Relaxed structures: Fd-3m MgAl2O4(100) on Pm-3m BaSnO3(100)

1 cell of MgAl2O4(100) on 2 of BaSnO3(100), with [01-1] along [011]; the film is strained by +2.3% and +2.3% in the plane and −2.5% along its normal. The learned potential PET-MAD placed the film on the substrate, for up to three pairs of terminations. DFT then relaxed up to 6 Å on each side of the interface, with the rest of the substrate held and the rest of the film rigid, and the same atoms of each slab alone.

The interface (18 Al, 10 Ba, 9 Mg, 66 O and 10 Sn atoms), relaxed in r2SCAN+rVV10:
113
Lattice="4.1233 4.1233 0 -4.1233 4.1233 0 0 0 51.84" pbc="T T F"
O 2.059 2.06 6.819
O 2.059 6.183 6.819
Ba -4.122 4.122 6.943
Ba 0.001 4.122 6.943
O 0 2.06 8.879
O -2.061 4.122 8.879
O 2.062 4.122 8.879
Sn -2.063 6.183 8.858
O 0 6.183 8.879
Sn 2.061 6.183 8.858
O -2.063 2.062 10.928
O 2.061 2.062 10.928
Ba -0.003 4.12 10.957
Ba 4.121 4.12 10.957
Sn -2.062 2.062 12.992
O 0 2.062 12.992
Sn 2.062 2.062 12.992
O -2.062 4.123 12.992
O 2.062 4.123 12.992
O 0 6.185 12.992
Ba 0 0 15.053
O -2.062 2.062 15.053
O 2.062 2.062 15.053
Ba 0 4.123 15.053
Sn -2.062 2.062 17.115
O 0 2.062 17.115
Sn 2.062 2.062 17.115
O -2.062 4.123 17.115
O 2.062 4.123 17.115
O 0 6.185 17.115
Ba 0 0 19.177
O -2.062 2.062 19.177
O 2.062 2.062 19.177
Ba 0 4.123 19.177
O -2.041 4.128 21.121
Sn -2.041 2.073 21.226
O 0.003 2.052 21.187
Sn 2.044 2.051 21.254
O 2.051 4.124 21.309
O -0.001 6.207 21.263
Ba 0.064 8.168 23.226
O -1.972 2.309 23.282
Ba -0.024 4.201 23.258
O -2.18 5.942 23.357
O 2.173 4.111 24.742
Sn 2.172 5.984 25.278
O 0.036 6.204 25.298
Sn 1.844 2.208 25.437
O -0.146 2.767 25.535
O -2.844 4.459 26.015
Al 0.295 7.21 26.89
O 2.615 2.964 27.113
O 1.859 6.348 27.167
Mg -1.014 3.647 27.808
O 0.279 7.357 28.77
Al 2.377 3.035 28.926
O 0.422 2.815 28.96
O -1.861 5.11 28.98
O 2.635 4.835 29.145
Al 0.294 0.917 29.169
Mg 1.38 6.074 29.848
O 2.287 2.809 30.808
O 0.531 1.068 30.943
Al 0.355 3.007 30.925
Al -1.679 5.035 30.903
O -1.577 3.111 30.977
O 0.233 4.927 30.97
Mg 3.412 4.012 31.882
O 0.232 3.13 32.798
O -1.578 4.932 32.798
Al -1.704 3 32.874
Al 0.357 5.061 32.874
O 2.295 5.192 32.951
O 0.483 6.994 32.951
Mg 1.388 1.969 33.856
O -1.834 2.875 34.762
Al 2.419 5.062 34.839
O 0.487 5.187 34.763
Al 0.357 7.123 34.839
O 0.228 0.813 34.915
O 2.548 3.126 34.915
Mg -0.674 4.03 35.822
O 2.545 4.932 36.726
O 0.232 7.253 36.727
Al 0.357 0.938 36.803
Al 2.419 3 36.803
O 0.483 2.87 36.88
O -1.829 5.192 36.88
Mg 1.388 6.092 37.784
O 0.487 1.064 38.691
O 2.289 2.875 38.691
Al 0.357 2.999 38.768
O -1.575 3.126 38.843
O 0.228 4.936 38.844
Al -1.704 5.062 38.767
Mg 3.406 4.071 39.739
O -1.586 4.929 40.644
O 0.231 3.123 40.672
Al 0.348 5.08 40.714
O 0.532 7.068 40.72
Al -1.671 3.002 40.751
O 2.271 5.217 40.855
Mg 1.288 1.849 41.724
O 0.401 5.319 42.536
Al 0.345 7.22 42.516
O 2.583 3.004 42.713
O -1.865 2.925 42.777
Al 2.295 5.063 42.824
O 0.061 0.757 42.851
Mg -0.531 4.3 43.947
Al 2.172 2.781 44.443
O 1.461 4.317 44.545
O -1.528 5.44 45.065

The strained slab of Fd-3m MgAl2O4(100) alone (18 Al, 9 Mg and 36 O atoms), relaxed in r2SCAN+rVV10:
63
Lattice="4.1233 4.1233 0 -4.1233 4.1233 0 0 0 32" pbc="T T F"
O -2.107 3.209 6.746
O -0.998 6.229 7.278
Al 0.551 6.916 7.361
Mg -0.942 4.191 7.847
Al 2.418 2.888 8.991
O 2.613 4.774 8.967
O 0.437 2.85 9.053
O 0.36 7.295 9.104
Al 0.271 0.934 9.305
O -1.949 5.112 9.283
Mg 1.518 6.004 10.084
O 2.271 2.861 10.965
O 0.425 1.119 11.1
Al 0.362 3.043 11.068
O 0.243 4.947 11.148
Al -1.712 5.062 11.104
O -1.565 3.13 11.177
Mg 3.417 3.997 12.081
O 0.24 3.141 12.98
O -1.57 4.943 12.98
Al -1.696 3.011 13.056
Al 0.365 5.072 13.056
O 2.303 5.203 13.133
O 0.491 7.005 13.133
Mg 1.396 1.98 14.038
O -1.826 2.886 14.944
O 0.495 5.198 14.944
Al 2.427 5.073 15.021
Al 0.365 7.134 15.021
O 0.236 0.824 15.097
O 2.556 3.137 15.097
Mg -0.666 4.042 16.004
O 2.553 4.943 16.908
O 0.24 7.264 16.909
Al 0.365 0.949 16.985
Al 2.427 3.011 16.985
O 0.491 2.881 17.061
O -1.821 5.203 17.062
Mg 1.396 6.103 17.966
O 0.495 1.075 18.873
O 2.297 2.886 18.873
Al 0.365 3.01 18.95
Al -1.696 5.073 18.95
O -1.567 3.137 19.025
O 0.236 4.947 19.026
Mg 3.414 4.082 19.921
O -1.578 4.94 20.826
Al -1.663 3.013 20.933
O 0.239 3.134 20.854
Al 0.356 5.09 20.896
O 0.54 7.079 20.902
O 2.28 5.228 21.037
Mg 1.296 1.86 21.907
O 0.409 5.33 22.718
Al 0.353 7.231 22.698
O 2.591 3.015 22.895
O 0.069 0.768 23.033
O -1.857 2.936 22.959
Al 2.303 5.074 23.006
Mg -0.523 4.311 24.129
Al 2.18 2.792 24.625
O 1.469 4.328 24.727
O -1.52 5.451 25.247

The interface (18 Al, 10 Ba, 9 Mg, 66 O and 10 Sn atoms), relaxed in r2SCAN+rVV10:
113
Lattice="4.1233 4.1233 0 -4.1233 4.1233 0 0 0 51.84" pbc="T T F"
O -0.001 2.059 6.663
Sn 2.06 2.06 6.682
O -2.059 4.122 6.663
O 2.064 4.122 6.663
O -0.001 6.182 6.663
Sn 2.06 6.184 6.682
Ba -0.002 4.12 8.654
O -2.062 6.184 8.708
O 2.062 6.184 8.708
Ba -0.002 8.243 8.654
O 0.001 2.061 10.764
O -2.059 4.122 10.764
O 2.064 4.122 10.764
Sn -2.061 6.183 10.77
O 0.001 6.184 10.764
Sn 2.062 6.183 10.77
Ba 0 0 12.824
O -2.062 2.062 12.824
O 2.062 2.062 12.824
Ba 0 4.123 12.824
Sn -2.062 2.062 14.886
O 0 2.062 14.886
Sn 2.062 2.062 14.886
O -2.062 4.123 14.886
O 2.062 4.123 14.886
O 0 6.185 14.886
Ba 0 0 16.948
O -2.062 2.062 16.948
O 2.062 2.062 16.948
Ba 0 4.123 16.948
Sn -2.062 2.062 19.009
O 0 2.062 19.009
Sn 2.062 2.062 19.009
O -2.062 4.123 19.009
O 2.062 4.123 19.009
O 0 6.185 19.009
Ba -0.004 4.118 21.048
Ba -0.002 0.004 21.055
O -2.023 2.055 21.051
O 2.021 2.074 21.088
O 0.016 6.156 23.006
O -2.099 4.099 23.102
O 2.056 4.149 23.146
Sn 2.042 6.178 23.115
O -0.031 2.039 23.175
Sn -2.053 6.191 23.16
Ba -0.072 4.085 25.042
Ba -4.072 4.089 25.09
O -1.913 6.209 25.154
O 1.883 6.284 25.313
O -0.182 1.742 26.944
Al 2.241 5.777 27.018
O 0.882 4.722 27.311
Mg 1.06 2.715 27.984
O 2.159 5.973 28.949
O 0.328 7.524 28.885
O -1.798 5.565 29.033
Al 0.209 5.607 28.993
Al -1.995 3.661 29.282
O -0.081 3.707 29.281
Mg 3.337 4.679 29.923
O 0.022 5.599 30.935
Al -1.893 5.781 31.033
O 0.29 1.733 31.124
O 2.114 3.568 31.088
Al 0.151 3.668 31.076
O -1.839 3.856 31.073
Mg 1.152 6.742 32.049
O 0.292 3.558 32.936
O -2.02 5.88 32.937
Al 0.167 1.626 33.013
Al 2.228 3.688 33.013
O 2.354 5.62 33.089
O 0.042 7.942 33.09
Mg -0.865 4.718 33.994
O 0.037 1.501 34.901
O 2.357 3.813 34.901
Al 2.227 5.749 34.977
Al 0.166 7.811 34.977
O -2.025 3.562 35.053
O 0.295 5.875 35.053
Mg 1.197 2.657 35.961
Al -1.896 3.688 36.942
Al 0.167 5.749 36.942
O 2.103 5.88 36.865
O 0.292 7.682 36.865
O 0.042 3.818 37.018
O -1.77 5.62 37.018
Mg 3.259 4.718 37.923
O -1.766 3.813 38.83
O 0.037 5.625 38.83
Al 0.166 3.688 38.906
Al -1.896 5.749 38.906
O 0.296 1.752 38.982
O 2.098 3.562 38.982
Mg 1.153 6.82 39.878
O 0.285 3.555 40.782
O -2.022 5.873 40.81
Al 0.2 1.628 40.889
Al 2.219 3.706 40.853
O 2.402 5.694 40.858
O 0.019 7.966 40.993
Mg -0.964 4.598 41.863
O 2.272 3.945 42.675
Al 2.216 5.846 42.654
O 0.005 1.551 42.915
O 0.331 5.753 42.852
O -2.192 3.507 42.989
Al 0.042 7.812 42.963
Mg 1.339 2.926 44.086
Al -0.081 5.53 44.582
O -0.792 7.067 44.684
O 0.342 4.066 45.204
